Relaxed surfaces of Ta2TiN2O4 (P-1)

Miller indices refer to the conventional cell with roughly a = 4.9 Å, b = 7.1 Å, c = 11.2 Å, alpha = 73.1°, beta = 94.6°, gamma = 83.0°. A slab's termination, or an adsorbate's site, needn't be the most stable one. Unless it was free, the lattice is the bulk crystal's, which may come from another functional.

A (121) slab (32 N, 64 O, 32 Ta and 16 Ti atoms), relaxed in r2SCAN:
144
Lattice="11.4494 0 0 -4.7804 10.6914 0 0 0 26.4373" pbc="T T F"
O 2.662 1.011 7.472
O 8.7 4.531 7.505
O 3.269 8.126 7.494
O -0.163 1.858 7.759
N 5.864 5.448 7.833
O 5.248 1.93 7.856
N -0.065 5.351 7.851
N 0.412 9.043 7.869
N 5.881 9.128 8.002
O 8.92 1.973 8.232
Ta 4.235 0.149 8.345
Ta -1.102 3.744 8.29
O 3.477 5.608 8.294
Ti 4.719 7.357 8.287
O -1.925 9.259 8.392
O 2.823 3.36 8.531
Ta 4.788 3.968 8.545
O -2.656 6.983 8.517
Ta 10.204 0.352 8.601
Ti -0.685 7.597 8.584
O 3.479 10.438 8.715
Ti 7.119 1.595 8.827
Ti 1.632 1.71 8.792
Ta 7.577 5.34 8.828
Ta 1.661 5.052 8.858
Ta -3.781 8.711 8.905
Ta 2.164 8.956 8.914
N 6.693 3.435 9.285
O 1.242 7.045 9.268
N 0.699 0 9.367
N 5.934 0.118 9.512
N 0.521 3.481 9.563
O 6.515 7.165 9.551
O 3.28 0.879 9.882
O 9.384 4.371 9.86
O 3.883 7.913 9.859
O 10.089 0.768 10.5
O 4.666 4.309 10.451
O -0.744 7.836 10.452
O 7.551 1.617 10.807
N 2.062 5.247 10.855
N -3.379 8.702 10.892
N 7.372 5.307 11.025
N 1.909 8.832 11.023
O 1.299 1.694 11.179
Ta 6.456 3.398 11.325
Ti 0.94 6.969 11.32
Ta -4.393 10.498 11.386
O 5.182 1.871 11.546
O -0.281 5.416 11.542
O 5.708 9.028 11.52
Ta 6.316 0.071 11.556
Ta 0.904 3.642 11.551
Ti 6.897 7.159 11.586
Ti 3.249 1.289 11.777
Ta 9.258 4.822 11.81
Ta 3.829 8.439 11.804
O -1.008 3.069 11.904
O 4.977 6.636 11.865
O -0.364 10.186 11.864
Ti 9.203 1.573 12.094
Ta 3.698 5.153 12.093
Ta -1.676 8.728 12.078
N 2.847 3.196 12.309
O -2.557 6.775 12.32
N 3.45 10.381 12.328
N 8.075 3.274 12.537
O 2.608 6.91 12.566
N -2.71 10.482 12.554
O 5.433 4.228 12.839
O 10.817 0.671 12.924
O 0.027 7.754 12.852
O 6.911 7.573 13.513
O 6.252 0.49 13.585
O 0.847 4.016 13.598
O 3.671 1.334 13.871
N -1.795 4.971 13.9
N 4.209 8.454 13.883
O 8.837 1.469 14.117
N 3.432 5.048 14.128
N -1.951 8.554 14.109
Ta 2.582 3.091 14.344
Ti -2.924 6.671 14.343
Ta 3.175 10.208 14.359
O 7.288 5.175 14.533
O 1.303 1.608 14.572
Ta 8.471 3.422 14.628
O 1.863 8.75 14.573
Ta -2.33 10.496 14.633
Ti 3.031 6.956 14.66
Ti 10.832 1.086 14.851
O 6.56 2.828 14.895
Ta 5.375 4.603 14.886
O 1.098 6.374 14.891
Ta -0.036 8.173 14.882
O -4.209 9.907 14.917
Ti 5.339 1.276 15.118
Ta -0.176 4.846 15.112
Ta 5.892 8.437 15.051
O 4.98 6.551 15.258
N -1.092 2.937 15.412
N -0.41 10.104 15.415
N 4.878 10.233 15.545
N 4.217 2.997 15.583
O -1.271 6.628 15.63
O 7.64 7.476 15.938
O 7.023 0.408 15.986
O 1.613 3.935 15.986
O 2.396 0.332 16.579
O 8.345 3.873 16.578
O 2.999 7.366 16.556
O -0.236 1.079 16.886
N 5.759 4.763 16.875
N 0.346 8.126 16.925
N 5.581 8.244 17.07
O 5.037 1.199 17.17
N -0.414 4.81 17.153
Ta -0.665 9.979 17.523
Ta 5.28 10.224 17.532
Ta -1.298 2.904 17.61
Ta 4.618 3.192 17.579
Ti 4.647 6.535 17.646
Ti -0.84 6.649 17.61
O -1.98 8.497 17.722
Ta 7.525 7.893 17.837
Ti 6.965 0.648 17.853
O 8.936 1.262 17.92
Ta 1.491 4.277 17.892
O 3.457 4.885 17.907
O 3.424 9.677 18.045
O 2.802 2.636 18.143
Ta 7.381 4.501 18.147
Ta 2.045 8.096 18.092
Ti 1.56 0.887 18.151
O -2.64 6.271 18.205
N -4.382 9.808 18.435
N 0.416 2.797 18.604
N 6.344 2.894 18.586
O 1.032 6.314 18.581
N 1.087 9.893 18.568
O 6.442 6.386 18.678
O 3.011 0.118 18.943
O 9.029 3.714 18.932
O 3.617 7.234 18.965

A (103) slab (32 N, 64 O, 32 Ta and 16 Ti atoms), relaxed in r2SCAN:
144
Lattice="7.1612 0 0 1.4639 19.1882 0 0 0 25.3363" pbc="T T F"
O 3.067 3.4 7.423
O 1.543 16.29 7.469
O 5.847 9.916 7.638
N 6.935 14.03 7.722
O 1.191 1.213 7.763
N 4.06 7.616 7.821
O 1.141 11.239 7.844
O 4.974 1.142 7.927
O 5.442 4.819 7.887
N 3.292 13.866 7.937
O 3.898 17.592 7.89
N 7.598 7.461 8.023
Ta 1.372 12.975 8.426
Ta 4.621 3.001 8.471
Ta 5.677 6.573 8.523
Ti 7.406 9.458 8.467
Ta 3.106 15.779 8.499
Ti 2.536 0.03 8.609
Ta 1.548 3.099 8.725
Ta 2.281 6.984 8.711
Ti 4.393 9.404 8.7
Ta 5.221 13.461 8.709
Ta 7.241 15.882 8.716
Ti 6.654 0.66 8.753
O 1.734 5.105 8.845
O 2.322 9.038 9.043
N 6.714 2.592 9.059
O 4.469 11.587 9.141
N 5.197 15.432 9.093
O 7.325 17.892 9.128
N 3.018 2.108 9.544
O 5.841 8.458 9.594
N 1.556 15.012 9.628
O 4.112 6.268 9.841
O 6.933 12.703 9.762
O 2.585 19.03 9.771
O 6.543 5.888 10.243
O 2.166 12.34 10.17
O 5.04 18.693 10.169
N 4.768 3.663 10.412
N 7.567 10.04 10.395
O 3.345 16.454 10.453
O 5.982 0.774 10.628
O 1.741 7.153 10.617
N 3.98 9.686 10.749
O 4.581 13.57 10.651
N 1.149 3.43 10.794
O 6.799 16.097 10.848
Ta 6.402 2.672 11.148
Ta 3.85 11.712 11.095
Ti 0.93 5.372 11.227
Ta 2.075 9.101 11.162
Ti 4.925 15.437 11.206
Ta 6.678 18.107 11.155
Ta 3.132 2.856 11.435
Ti 4.885 5.583 11.408
Ta 7.678 11.944 11.431
Ta 5.94 9.273 11.467
Ti 1.713 15.588 11.537
Ta 3.428 18.336 11.515
O 2.967 4.906 11.784
N 5.793 11.302 11.839
N 1.522 17.615 11.776
O 2.337 1.049 11.93
O 5.224 7.439 11.974
O 8.034 13.815 11.988
N 2.189 10.928 12.21
N 5.043 17.281 12.232
O 6.475 4.462 12.251
O 4.725 2.282 12.47
O 7.585 8.679 12.48
O 3.258 15.068 12.458
O 7.122 1.844 12.878
O 2.796 8.234 12.856
O 5.656 14.631 12.866
N 1.031 5.985 13.126
O 3.905 12.45 13.085
N 6.802 18.819 13.104
O 2.347 3.098 13.349
O 5.156 9.473 13.362
O 8.043 15.863 13.407
N 4.587 5.61 13.498
O 7.414 12.006 13.552
N 3.161 18.486 13.561
Ti 1.506 1.324 13.799
Ta 8.417 17.765 13.821
Ta 2.703 4.969 13.905
Ta 4.44 7.639 13.87
Ti 5.495 11.329 13.929
Ta 7.249 14.056 13.901
Ti 5.456 1.475 14.13
Ti 2.289 11.541 14.109
Ta 6.531 5.2 14.241
Ta 1.144 7.811 14.174
Ta 3.979 14.24 14.189
Ta 5.166 17.994 14.181
O 3.581 0.815 14.488
N 2.07 13.483 14.543
N 6.4 7.227 14.588
O 5.799 3.343 14.685
O 1.478 9.76 14.72
O 4.399 16.139 14.708
O 7.035 0.459 14.883
N 2.813 6.873 14.942
N 5.613 13.249 14.924
O 3.838 11.025 15.093
O 1.053 4.572 15.167
O 6.804 17.408 15.167
O 6.268 10.645 15.495
O 3.447 4.21 15.574
O 2.099 17.071 15.565
N 1.663 1.901 15.708
O 4.539 8.455 15.742
N 7.362 14.805 15.792
N 5.183 1.481 16.243
O 5.911 5.325 16.195
O 4.519 18.209 16.209
O 0.897 7.875 16.293
N 3.666 14.321 16.278
O 1.485 11.807 16.491
Ta 3.139 1.031 16.62
Ta 5.16 3.452 16.628
Ti 5.988 7.509 16.637
Ta 0.939 9.928 16.625
Ta 1.672 13.814 16.611
Ti 3.726 16.253 16.583
Ti 7.844 16.882 16.728
Ta 0.113 1.133 16.838
Ta 4.703 10.339 16.813
Ta 1.848 3.937 16.91
Ti 2.974 7.455 16.869
Ta 5.76 13.912 16.865
N 2.782 9.451 17.314
N 7.089 3.047 17.399
O 4.939 12.093 17.45
O 5.407 15.771 17.409
O 7.946 18.508 17.446
O 2.078 5.674 17.492
N 6.32 9.297 17.515
N 3.445 2.883 17.614
O 2.028 15.7 17.573
O 4.533 6.996 17.698
O 1.677 0.622 17.867
O 7.313 13.512 17.913

A (10-2) slab (24 N, 48 O, 24 Ta and 12 Ti atoms), relaxed in r2SCAN:
108
Lattice="7.1612 0 0 -2.7029 13.6081 0 0 0 26.6764" pbc="T T F"
O -0.545 6.274 7.197
O 1.287 8.599 7.511
O 4.82 8.917 7.722
O -1.159 11.377 7.829
Ta 5.242 7.073 8.209
Ti -0.385 9.826 8.32
Ta 1.123 6.73 8.37
O 1.538 4.817 8.503
Ti 2.838 9.338 8.469
O 1.295 10.752 8.515
N 3.129 7.232 8.605
N 0.906 0.45 8.754
N 4.458 0.691 8.872
O 3.598 11.17 8.858
O 5.647 3.234 9.067
N -0.458 7.846 9.191
Ta 1.957 12.408 9.444
Ta 6.329 1.447 9.532
Ta -1.902 12.193 9.485
Ta 2.495 1.181 9.74
O 0.874 2.549 9.942
N 5.002 5.947 9.923
O -1.077 10.266 10.014
O 3.235 3.065 10.093
N 0.075 12.764 10.093
Ti 1.597 4.277 10.288
O 2.531 9.022 10.282
N 1.287 6.443 10.357
N 3.587 13.168 10.386
Ti 4.897 3.938 10.574
Ta 3.28 7.002 10.685
Ta -0.595 6.774 11.012
O 5.65 2.059 11.248
O -0.268 4.693 11.18
O 4.895 8.114 11.216
O 1.882 11.499 11.3
O 3.163 5.152 11.441
O 2.167 0.945 11.649
O -1.787 11.953 11.632
O 0.155 8.554 11.695
Ta -1.513 9.879 11.93
Ta 1.774 9.624 12.144
Ti 0.253 12.638 12.099
Ti 3.503 12.428 12.308
O 2.558 7.727 12.432
N 1.513 3.431 12.543
N 3.758 10.334 12.512
O 1.825 13.602 12.561
N 4.974 3.854 12.736
N 0.125 10.745 12.842
O -0.961 6.401 12.883
O 6.944 0.471 12.973
Ta 5.243 1.824 13.224
Ta -0.18 4.443 13.244
Ta 1.377 1.642 13.432
Ta 3.116 4.261 13.453
O 1.415 5.614 13.703
N -1.63 8.948 13.834
O -0.544 13.292 13.793
N 3.385 2.231 13.94
N -0.315 2.654 14.133
O 3.831 6.091 14.116
N 1.898 9.359 14.165
O 3.098 11.966 14.244
Ti 2.153 7.265 14.368
Ta 3.882 10.069 14.533
Ti 5.403 7.055 14.577
Ta 0.007 9.815 14.746
O -0.969 5.14 15.028
O 0.282 7.74 15.044
O -1.66 11.139 14.981
O 5.196 0.933 15.236
O 2.709 4.026 15.428
O 3.774 8.194 15.377
O 1.466 1.392 15.496
O 0.761 11.579 15.461
Ta -0.91 12.919 15.665
Ta 2.376 12.691 15.991
Ti 3.462 2.147 16.103
N 2.069 6.525 16.291
N 4.369 13.25 16.319
Ti 6.762 1.808 16.389
O 3.125 10.672 16.394
O 5.124 3.02 16.583
N 5.581 6.929 16.584
O 0.324 3.536 16.735
O -0.429 9.428 16.662
N 3.357 0.138 16.753
Ta 5.864 4.904 16.937
Ta 2.03 4.638 17.145
Ta 3.699 7.285 17.232
Ta 0.397 7.5 17.192
N -1.047 11.847 17.486
O 2.712 2.851 17.61
N 3.901 5.394 17.805
O 2.058 8.523 17.818
N 0.291 5.635 17.922
N 2.527 12.461 18.072
O 6.821 1.268 18.174
O 4.361 8.941 18.161
Ti 2.818 10.355 18.207
Ta 4.533 12.963 18.306
Ti -1.12 9.867 18.357
Ta 0.414 12.62 18.467
O -0.346 8.317 18.847
O 0.836 10.776 18.954
O 4.369 11.094 19.165
O -0.961 13.42 19.479

A (-121) slab (32 N, 64 O, 32 Ta and 16 Ti atoms), relaxed in r2SCAN:
144
Lattice="11.8807 0 0 -5.6649 11.5458 0 0 0 25.3658" pbc="T T F"
O 3.379 2.846 7.538
O -2.333 6.784 7.482
O 0.55 5.522 7.582
O 3.597 10.588 7.577
N 6.166 1.941 7.786
N 6.363 9.623 7.785
O 0.841 10.329 7.836
O 0.636 2.632 7.911
O 6.804 6.603 7.913
N 9.342 3.757 8.02
N 3.341 7.574 7.964
O -2.409 11.406 7.994
Ta 5.483 0.23 8.534
Ti 2.412 1.604 8.485
Ta -0.411 4.014 8.489
Ta 8.502 5.521 8.501
Ti 5.707 7.873 8.502
Ta 2.491 9.299 8.47
Ti 8.042 2.404 8.727
Ta 4.919 3.268 8.713
Ta 2.081 6.204 8.665
Ti -1.065 7.369 8.768
Ta -3.831 10.016 8.764
Ta 5.105 11.049 8.787
O 6.91 4.055 8.989
N 0.844 0.186 9.089
O 9.594 1.162 9.084
O 3.698 4.971 9.088
N 0.908 7.785 9.071
O -2.15 8.856 9.151
N 4.15 1.685 9.579
N -1.616 5.723 9.575
O 4.381 9.404 9.596
O 6.903 0.715 9.782
O 0.99 4.654 9.794
O 7.094 8.534 9.819
O -0.832 3.071 10.22
O 5.254 6.858 10.203
O -0.624 10.718 10.226
O 1.88 2.088 10.392
N 2.105 9.731 10.428
N 7.903 5.875 10.461
O 8.361 2.792 10.618
O 2.549 6.629 10.633
O -3.292 10.523 10.684
N 5.183 3.735 10.778
N 5.271 11.427 10.836
O -0.755 7.662 10.893
Ta 4.191 5.491 11.132
Ta 1.015 0.384 11.196
Ta 10.043 1.687 11.189
Ti 7.114 4.152 11.166
Ta 1.217 8.062 11.18
Ti -1.687 9.415 11.196
Ti 0.739 3.71 11.449
Ta 3.68 2.283 11.469
Ta -2.16 6.113 11.488
Ta 6.847 7.434 11.466
Ti 3.894 9.907 11.508
Ta 0.958 11.248 11.496
O 8.586 0.188 11.782
N 2.705 4.052 11.801
N -3.088 7.94 11.817
O 5.317 1.155 11.977
O -0.486 5.042 12.007
O 5.477 8.831 11.957
N 0.005 1.912 12.225
O 6.032 5.664 12.241
N 0.116 9.544 12.275
O 2.643 0.944 12.458
O 8.718 4.754 12.494
O 2.823 8.609 12.479
O 6.911 3.099 12.908
O 1.067 6.98 12.887
O -4.828 10.835 12.872
N 9.549 2.131 13.141
N 3.773 6.045 13.091
O -2.142 9.925 13.125
O 4.237 2.888 13.389
O -1.587 6.758 13.409
O 4.376 10.547 13.359
N 6.978 7.648 13.549
O 0.969 3.855 13.584
N 1.185 11.537 13.565
Ti 8.815 0.333 13.917
Ta 5.875 1.761 13.897
Ta 2.932 4.341 13.87
Ti -0.004 5.682 13.858
Ta -2.957 8.155 13.9
Ta 6.05 9.476 13.878
Ta -0.488 2.356 14.177
Ta 8.54 3.659 14.17
Ti 5.577 6.174 14.169
Ta 2.672 7.527 14.186
Ta -0.302 10.098 14.234
Ti -3.225 11.437 14.2
N -1.382 4.162 14.53
O 4.645 7.927 14.473
N 4.372 0.308 14.588
O 1.194 1.251 14.748
O 7.182 5.066 14.681
O 1.341 8.96 14.732
N 1.784 5.858 14.938
N -4.013 9.714 14.905
O 7.675 1.955 14.974
O 10.387 0.972 15.146
O 4.514 4.871 15.14
O -1.364 8.731 15.163
O -3.205 7.055 15.546
O 2.652 3.328 15.583
O 2.9 10.935 15.572
N 5.405 2.358 15.787
O -0.491 6.185 15.769
N 5.506 9.866 15.791
O 6.04 6.733 16.215
O -0.04 2.881 16.281
N 8.711 3.857 16.277
N 2.982 7.803 16.295
O 0.192 10.618 16.278
O -3.02 11.534 16.377
Ti 1.512 1.64 16.639
Ta -1.216 4.54 16.579
Ta 7.721 5.573 16.601
Ti 4.955 8.22 16.598
Ta 4.636 0.776 16.653
Ta 1.809 9.385 16.7
Ta 4.071 3.813 16.832
Ta 9.965 0.029 16.877
Ti 7.142 2.439 16.881
Ta 1.398 6.29 16.896
Ti -1.817 7.716 16.863
Ta -4.612 10.068 16.865
N 0.212 0.286 17.346
O 6.299 4.183 17.371
N 0.549 8.015 17.402
O 8.918 1.412 17.455
O 3.049 5.26 17.53
O -2.915 8.986 17.453
N 3.389 2.102 17.58
N -2.474 5.966 17.581
O 6.176 1.197 17.828
O 0.293 5.001 17.788
O 3.339 10.067 17.783
O 6.222 8.805 17.884

A (100) slab (24 N, 48 O, 24 Ta and 12 Ti atoms), relaxed in r2SCAN:
108
Lattice="7.1612 0 0 3.2605 10.7282 0 0 0 28.9029" pbc="T T F"
O 5.237 0.351 7.502
O 1.513 3.845 7.51
O 6.692 5.477 7.494
O 2.976 9.075 7.497
O 3.176 1.889 7.593
O 5.024 7.462 7.565
Ti 4.664 1.84 8.566
Ti 1.655 2.387 8.599
Ta 8.253 5.391 8.645
Ta 5.177 5.915 8.649
Ta 8.54 9.576 8.635
Ta 4.457 9.023 8.663
N 1.482 0.245 9.244
N 3.142 5.677 9.237
O 8.456 7.405 9.211
O 6.872 2.066 9.253
N 4.965 3.8 9.25
N 6.626 9.18 9.262
N 4.972 0.367 9.956
O 3.162 2.159 9.993
N 1.299 3.871 9.962
N 6.683 5.778 9.978
O 4.744 7.466 10.013
N 2.942 9.277 9.988
Ta 3.065 0.086 10.605
Ta 7.02 0.483 10.606
Ta 6.534 3.689 10.601
Ta 3.324 4.098 10.589
Ti 2.822 7.267 10.651
Ti 6.833 7.66 10.667
O 1.437 0.874 11.71
O 6.238 2.107 11.687
O 4.913 4.439 11.72
O 2.548 5.681 11.708
O 8.366 7.978 11.677
O 5.99 9.253 11.718
O 2.547 3.283 12.337
O 7.309 4.497 12.337
O 3.61 8.062 12.34
O 9.494 10.428 12.328
O 3.835 0.949 12.369
O 5.991 6.846 12.381
Ti 5.385 1.309 13.371
Ti 2.217 1.668 13.38
Ta 1.766 4.876 13.446
Ta 9.128 8.845 13.433
Ta 5.672 5.245 13.464
Ta 5.21 8.477 13.454
O 7.474 1.466 14.131
N 5.54 3.174 14.17
N 3.769 5.101 14.2
O 9.063 6.797 14.16
N 7.246 8.576 14.204
N 5.363 10.383 14.167
O 3.754 1.56 14.743
N 1.887 3.256 14.703
N 7.277 5.183 14.733
N 3.554 8.702 14.736
N 8.832 10.51 14.699
O 5.343 6.891 14.772
Ta 7.145 3.112 15.439
Ta 3.706 10.608 15.449
Ta 3.89 3.481 15.457
Ti 3.439 6.689 15.523
Ti 7.432 7.048 15.532
Ta 6.95 10.24 15.47
O 6.826 1.511 16.522
O 8.982 7.408 16.534
O 2.046 0.295 16.563
O 5.508 3.86 16.565
O 3.109 5.074 16.566
O 6.583 8.657 16.575
O 4.451 0.379 17.226
O 3.108 2.676 17.195
O 7.904 3.918 17.183
O 6.579 6.25 17.216
O 4.219 7.483 17.193
O 10.087 9.833 17.185
Ti 5.984 0.697 18.236
Ti 2.834 1.09 18.252
Ta 2.332 4.259 18.314
Ta 6.284 4.668 18.302
Ta 5.798 7.874 18.297
Ta 2.591 8.271 18.298
O 0.912 0.891 18.889
N 6.134 2.579 18.925
N 4.357 4.486 18.941
O 2.494 6.198 18.91
N 7.845 7.99 18.947
N 5.974 9.808 18.915
O 5.945 6.291 19.65
N 9.452 9.905 19.641
O 4.361 0.952 19.692
N 2.514 2.68 19.666
N 7.853 4.557 19.653
N 4.174 8.112 19.659
Ta 4.46 10.063 20.24
Ta 7.64 2.442 20.254
Ta 4.565 2.966 20.258
Ti 4.001 5.97 20.304
Ti 8.154 6.517 20.337
Ta 7.537 9.509 20.268
O 0.632 0.895 21.338
O 2.48 6.468 21.31
O 6.125 2.88 21.408
O 4.143 4.512 21.393
O 7.58 8.006 21.401
O 5.94 10.01 21.406
